Relaxed structures from a DFT study of HexSH adsorbed on Mo(110), with half a layer of O in threefold hollows (2×1)

They can include metastable forms and reference structures, such as a clean host or a free molecule. Learned potentials proposed many of the starting structures, and made any amorphous part.

A slab (C6H14Mo64O8S), relaxed in rev-vdW-DF2 with the first 32 atoms held:
93
Lattice="10.9054 0 0 -3.6351 10.2817 0 0 0 32.0416" pbc="T T F"
Mo 0.909 1.286 5.007
Mo 3.635 1.286 5.007
Mo 6.361 1.286 5.007
Mo 9.088 1.286 5.007
Mo 0 3.856 5.007
Mo 2.727 3.856 5.007
Mo 5.453 3.856 5.007
Mo 8.179 3.856 5.007
Mo -0.909 6.426 5.007
Mo 1.817 6.426 5.007
Mo 4.544 6.426 5.007
Mo 7.27 6.426 5.007
Mo -1.817 8.997 5.007
Mo 0.909 8.997 5.007
Mo 3.635 8.997 5.007
Mo 6.361 8.997 5.007
Mo 0 0 7.232
Mo 2.727 0 7.232
Mo 5.453 0 7.232
Mo 8.179 0 7.232
Mo -0.909 2.57 7.232
Mo 1.817 2.57 7.232
Mo 4.544 2.57 7.232
Mo 7.27 2.57 7.232
Mo -1.817 5.141 7.232
Mo 0.909 5.141 7.232
Mo 3.635 5.141 7.232
Mo 6.361 5.141 7.232
Mo -2.727 7.711 7.232
Mo 0 7.711 7.232
Mo 2.727 7.711 7.232
Mo 5.453 7.711 7.232
Mo 3.614 1.309 9.439
Mo 9.065 1.304 9.427
Mo 8.161 3.867 9.415
Mo 7.252 6.441 9.424
Mo 0.9 9.01 9.448
Mo 6.34 9.018 9.433
Mo 0.899 1.292 9.493
Mo 6.357 1.297 9.485
Mo -0.014 3.853 9.475
Mo 2.699 3.871 9.464
Mo 5.437 3.865 9.499
Mo -0.905 6.426 9.484
Mo 1.814 6.436 9.486
Mo 4.523 6.449 9.519
Mo -1.829 9.01 9.485
Mo 3.631 9.012 9.49
Mo 5.322 0.094 11.645
Mo 10.785 0.092 11.645
Mo 9.878 2.67 11.625
Mo 8.976 5.234 11.612
Mo 8.043 7.811 11.629
Mo 2.715 0 11.696
Mo 7.278 2.53 11.688
Mo 1.806 2.561 11.709
Mo 4.436 2.664 11.669
Mo 6.4 5.106 11.683
Mo 3.594 5.181 11.728
Mo -0.077 7.706 11.676
Mo 5.455 7.684 11.692
Mo 4.545 10.244 11.686
Mo 0.889 5.137 11.768
Mo 2.587 7.786 11.77
O 1.293 0.926 12.836
O 6.781 0.918 12.829
O 5.878 3.475 12.844
O -0.6 6.074 12.841
O -1.452 8.658 12.833
H 1.408 8.774 12.81
O 0.362 3.443 12.86
O 5.109 6.049 12.878
O 4.159 8.663 12.885
S 2.333 6.09 13.55
H 4.137 1.369 14.332
H 2.412 3.309 14.493
H 4.139 5.705 15.089
C 3.071 5.899 15.256
C 4.243 1.431 15.437
H 6.42 1.484 15.434
H 4.782 3.513 15.368
H 2.113 10.128 15.482
C 2.616 3.385 15.578
H 2.949 6.897 15.701
H 3.433 0.798 15.841
C 5.603 0.874 15.847
C 4.029 2.88 15.871
C 2.345 4.817 16.044
H 1.262 5.023 16.023
H 1.884 2.713 16.058
H 5.704 0.865 16.944
H 4.225 2.965 16.957
H 2.661 4.923 17.099

A slab (C6H14Mo64O8S), relaxed in vdW-DF2 with the first 32 atoms held:
93
Lattice="11.1831 0 0 -3.7277 10.5435 0 0 0 32.8576" pbc="T T F"
Mo 0.932 1.318 5.134
Mo 3.727 1.318 5.134
Mo 6.523 1.318 5.134
Mo 9.319 1.318 5.134
Mo 0 3.954 5.134
Mo 2.796 3.954 5.134
Mo 5.592 3.954 5.134
Mo 8.387 3.954 5.134
Mo -0.932 6.59 5.134
Mo 1.864 6.59 5.134
Mo 4.66 6.59 5.134
Mo 7.456 6.59 5.134
Mo -1.864 9.226 5.134
Mo 0.932 9.226 5.134
Mo 3.727 9.226 5.134
Mo 6.523 9.226 5.134
Mo 0 0 7.417
Mo 2.796 0 7.417
Mo 5.592 0 7.417
Mo 8.387 0 7.417
Mo -0.932 2.636 7.417
Mo 1.864 2.636 7.417
Mo 4.66 2.636 7.417
Mo 7.456 2.636 7.417
Mo -1.864 5.272 7.417
Mo 0.932 5.272 7.417
Mo 3.727 5.272 7.417
Mo 6.523 5.272 7.417
Mo -2.796 7.907 7.417
Mo 0 7.907 7.417
Mo 2.796 7.907 7.417
Mo 5.592 7.907 7.417
Mo 0.927 1.324 9.733
Mo 3.709 1.34 9.679
Mo 6.523 1.333 9.732
Mo 9.297 1.341 9.668
Mo -0.009 3.954 9.723
Mo 2.772 3.97 9.704
Mo 5.575 3.966 9.744
Mo 8.369 3.969 9.654
Mo -0.923 6.592 9.729
Mo 1.866 6.599 9.728
Mo 7.438 6.605 9.665
Mo -1.874 9.24 9.723
Mo 0.926 9.242 9.689
Mo 3.725 9.243 9.741
Mo 6.502 9.249 9.669
Mo 4.639 6.614 9.765
Mo 11.047 0.085 11.939
Mo 10.111 2.733 11.923
Mo 9.185 5.346 11.912
Mo 8.232 8.01 11.918
Mo 5.442 0.08 11.957
Mo 1.874 2.607 12.008
Mo 7.476 2.581 11.995
Mo 4.533 2.732 11.959
Mo 6.576 5.221 11.982
Mo 3.651 5.315 12.041
Mo -0.061 7.875 11.965
Mo 5.615 7.87 11.988
Mo -0.922 10.527 11.994
Mo 4.682 10.499 11.992
Mo 0.929 5.244 12.052
Mo 2.632 7.984 12.082
O 1.321 0.931 13.128
O 6.954 0.935 13.134
O 0.376 3.517 13.149
O 6.009 3.549 13.141
O -0.616 6.203 13.124
O -1.477 8.858 13.121
O 5.243 6.197 13.167
O 4.281 8.876 13.182
H 1.547 9.051 13.163
S 2.408 6.258 13.971
H 2.835 1.331 15.235
H 5.382 1.016 15.296
H 1.8 3.728 15.438
H 4.333 5.704 15.376
H 4.295 3.366 15.457
C 3.367 6.138 15.623
H 3.502 7.183 15.903
H 0.778 10.164 15.939
C 4.72 0.681 16.1
C 3.421 1.51 16.144
C 3.674 3.025 16.295
C 2.368 3.846 16.368
C 2.571 5.35 16.668
H 1.598 5.829 16.818
H 5.274 0.772 17.039
H 2.796 1.166 16.977
H 4.265 3.203 17.204
H 1.736 3.431 17.161
H 3.119 5.456 17.614

A slab (Mo64O8), relaxed in vdW-DF2 with the first 32 atoms held:
72
Lattice="11.1831 0 0 -3.7277 10.5435 0 0 0 32.8576" pbc="T T F"
Mo 0.932 1.318 5.134
Mo 3.727 1.318 5.134
Mo 6.523 1.318 5.134
Mo 9.319 1.318 5.134
Mo 0 3.954 5.134
Mo 2.796 3.954 5.134
Mo 5.592 3.954 5.134
Mo 8.387 3.954 5.134
Mo -0.932 6.59 5.134
Mo 1.864 6.59 5.134
Mo 4.66 6.59 5.134
Mo 7.456 6.59 5.134
Mo -1.864 9.226 5.134
Mo 0.932 9.226 5.134
Mo 3.727 9.226 5.134
Mo 6.523 9.226 5.134
Mo 0 0 7.417
Mo 2.796 0 7.417
Mo 5.592 0 7.417
Mo 8.387 0 7.417
Mo -0.932 2.636 7.417
Mo 1.864 2.636 7.417
Mo 4.66 2.636 7.417
Mo 7.456 2.636 7.417
Mo -1.864 5.272 7.417
Mo 0.932 5.272 7.417
Mo 3.727 5.272 7.417
Mo 6.523 5.272 7.417
Mo -2.796 7.907 7.417
Mo 0 7.907 7.417
Mo 2.796 7.907 7.417
Mo 5.592 7.907 7.417
Mo 0.929 1.326 9.74
Mo 3.707 1.334 9.682
Mo 6.52 1.326 9.739
Mo 9.299 1.335 9.683
Mo -0.003 3.962 9.739
Mo 2.775 3.97 9.683
Mo 5.588 3.962 9.74
Mo 8.366 3.97 9.682
Mo -0.935 6.598 9.74
Mo 1.843 6.607 9.682
Mo 4.656 6.597 9.739
Mo 7.435 6.606 9.683
Mo -1.868 9.233 9.739
Mo 0.911 9.242 9.683
Mo 3.725 9.234 9.739
Mo 6.503 9.241 9.682
Mo 5.461 0.088 11.943
Mo 11.053 0.085 11.946
Mo 4.529 2.723 11.945
Mo 10.119 2.725 11.943
Mo 3.597 5.36 11.943
Mo 9.189 5.357 11.945
Mo 2.665 7.994 11.945
Mo 8.256 7.996 11.944
Mo 1.896 2.598 12.012
Mo 7.487 2.599 12.012
Mo 0.963 5.235 12.012
Mo 6.556 5.235 12.013
Mo 0.032 7.87 12.012
Mo 5.624 7.871 12.012
Mo -0.9 10.507 12.012
Mo 4.693 10.508 12.013
O 1.338 0.929 13.131
O 6.932 0.93 13.13
O 0.41 3.565 13.13
O 5.999 3.567 13.132
O -0.527 6.2 13.132
O 5.067 6.202 13.13
O -1.454 8.838 13.131
O 4.135 8.838 13.13
